Relaxed surfaces of Co2TiSi (Fm-3m)

Miller indices refer to the conventional cell with roughly a = 5.7 Å. A slab's termination, or an adsorbate's site, needn't be the most stable one. Unless it was free, the lattice is the bulk crystal's, which may come from another functional.

A (110) slab (12 Co, 6 Si and 6 Ti atoms, net moment 9.2 μB), relaxed in r2SCAN:
24
Lattice="4.0404 0 0 0 5.714 0 0 0 24.801" pbc="T T F"
Ti 0 0 7.266
Si 0 2.857 7.382
Co 2.02 1.508 7.481
Co 2.02 4.206 7.481
Si 2.02 0 9.324
Co 0 1.387 9.357
Ti 2.02 2.857 9.396
Co 0 4.327 9.357
Ti 0 0 11.386
Co 2.02 1.416 11.403
Si 0 2.857 11.385
Co 2.02 4.298 11.403
Si 2.02 0 13.416
Co 0 1.441 13.398
Ti 2.02 2.857 13.415
Co 0 4.273 13.398
Ti 0 0 15.405
Co 2.02 1.47 15.444
Co 2.02 4.244 15.444
Si 0 2.857 15.477
Co 0 1.349 17.32
Co 0 4.365 17.32
Si 2.02 0 17.419
Ti 2.02 2.857 17.535

A (331) slab (32 Co, 16 Si and 16 Ti atoms, net moment 21.1 μB), relaxed in r2SCAN:
64
Lattice="4.0404 0 0 0 17.6117 0 0 0 25.187" pbc="T T F"
Ti 0 17.555 7.451
Co 0 7.285 7.898
Co 2.02 16.163 7.911
Si 2.02 5.983 8.107
Si 0 14.844 8.05
Co 0 4.658 8.397
Co 2.02 13.548 8.456
Ti 2.02 3.173 8.572
Ti 0 12.075 8.582
Co 0 1.796 9.032
Co 2.02 10.657 9.079
Si 2.02 0.483 9.252
Si 0 9.276 9.297
Co 2.02 7.955 9.584
Co 0 16.705 9.662
Ti 0 6.514 9.984
Ti 2.02 15.295 10.042
Co 2.02 5.041 10.302
Co 0 13.861 10.314
Si 0 3.706 10.581
Si 2.02 12.498 10.593
Co 2.02 2.342 10.906
Co 0 11.153 10.922
Ti 0 0.936 11.28
Ti 2.02 9.739 11.271
Co 0 8.363 11.623
Co 2.02 17.172 11.619
Si 2.02 6.954 11.921
Si 0 15.744 11.967
Co 0 5.549 12.28
Co 2.02 14.346 12.306
Ti 2.02 4.18 12.592
Ti 0 12.968 12.595
Co 0 2.802 12.881
Co 2.02 11.599 12.907
Si 2.02 1.404 13.22
Si 0 10.195 13.266
Co 2.02 8.785 13.564
Co 0 17.588 13.568
Ti 0 7.409 13.916
Ti 2.02 16.212 13.907
Co 2.02 5.995 14.265
Co 0 14.807 14.281
Si 0 4.65 14.594
Si 2.02 13.442 14.606
Co 2.02 3.287 14.873
Co 0 12.107 14.885
Ti 0 1.854 15.145
Ti 2.02 10.634 15.203
Co 2.02 0.443 15.525
Co 0 9.193 15.603
Si 2.02 7.873 15.89
Si 0 16.665 15.935
Co 0 6.491 16.108
Co 2.02 15.353 16.155
Ti 2.02 5.073 16.605
Ti 0 13.975 16.615
Co 0 3.6 16.731
Co 2.02 12.49 16.79
Si 2.02 2.305 17.137
Si 0 11.165 17.08
Co 0 0.985 17.276
Co 2.02 9.863 17.289
Ti 2.02 17.205 17.736

A (111) slab (8 Co, 4 Si and 4 Ti atoms, net moment 6.6 μB), relaxed in r2SCAN with the first 6 atoms held:
16
Lattice="4.0404 0 0 -2.0202 3.4991 0 0 0 27.0711" pbc="T T F"
Co 2.02 1.166 11.474
Si 0 0 12.298
Co 0 2.333 13.123
Ti 2.02 1.166 13.948
Co 0 0 14.773
Si 0 2.333 15.597
Ti 0 0 7.424
Co 0 2.333 8.282
Si 2.02 1.166 8.918
Co 0 0 9.793
Ti 0 2.333 10.659
Co 2.02 1.166 16.388
Ti 0 0 17.264
Co 0 2.333 18.104
Si 2.02 1.166 18.809
Co 0 0 19.503

A (211) slab (18 Co, 9 Si and 9 Ti atoms, net moment 14.6 μB), relaxed in r2SCAN:
36
Lattice="4.0404 0 0 0 9.8969 0 0 0 24.0309" pbc="T T F"
Ti 0 6.686 7.371
Si 0 1.662 7.507
Co 0 4.082 7.475
Co 0 9.149 7.63
Ti 2.02 3.282 8.43
Co 2.02 0.822 8.51
Co 2.02 5.802 8.482
Si 2.02 8.26 8.451
Co 0 7.379 9.65
Co 0 2.479 9.746
Si 0 4.929 9.663
Ti 0 9.883 9.712
Co 2.02 4.11 10.821
Ti 2.02 6.588 10.823
Si 2.02 1.648 10.852
Co 2.02 9.06 10.865
Ti 0 3.299 12.015
Co 0 5.768 11.978
Si 0 8.247 12.015
Co 0 0.829 12.053
Ti 2.02 0.01 13.208
Co 2.02 2.488 13.21
Si 2.02 4.95 13.179
Co 2.02 7.435 13.165
Co 0 4.119 14.285
Ti 0 6.611 14.319
Si 0 1.669 14.368
Co 0 9.116 14.381
Co 2.02 0.796 15.549
Co 2.02 5.776 15.521
Ti 2.02 3.316 15.6
Si 2.02 8.234 15.58
Co 0 7.346 16.401
Si 0 4.936 16.524
Co 0 2.516 16.556
Ti 0 9.809 16.66
